Relaxed structures from a DFT study of gaseous GeH(NH2)2; name: diamidohydridogermanium

They can include metastable forms and fragments. An ion may have rearranged or come apart. Learned potentials proposed many of the starting structures.

The neutral form of GeH(NH2)2 (1 Ge, 5 H and 2 N atoms, doublet), relaxed in ωB97X-D3(BJ):
8
pbc="F F F"
Ge -0.511 -0.627 -0.216
H -0.328 -2.002 0.493
N 1.041 -0.195 -1.122
H 1.082 -0.461 -2.096
H 1.315 0.774 -1.022
N -0.594 0.624 1.138
H -1.112 0.336 1.957
H -0.893 1.551 0.869

The cation of GeH(NH2)2 (1 Ge, 5 H and 2 N atoms, charge +1, singlet), relaxed in ωB97X-D3(BJ):
8
pbc="F F F"
Ge -0.161 -0.586 0.054
H -0.557 -2.034 0.188
N 0.844 -0.063 -1.264
H 1.184 -0.706 -1.964
H 1.139 0.892 -1.402
N -0.7 0.59 1.215
H -1.285 0.337 1.998
H -0.464 1.571 1.174

The anion of GeH(NH2)2 (1 Ge, 5 H and 2 N atoms, charge -1, singlet), relaxed in ωB97X-D3(BJ):
8
pbc="F F F"
Ge 0.559 -0.662 0.819
H -0.442 -1.889 0.505
N 1.025 -0.413 -1.067
H 0.211 -0.265 -1.658
H 1.615 0.405 -1.174
N -0.907 0.612 1.078
H -1.528 0.666 0.276
H -0.534 1.545 1.221
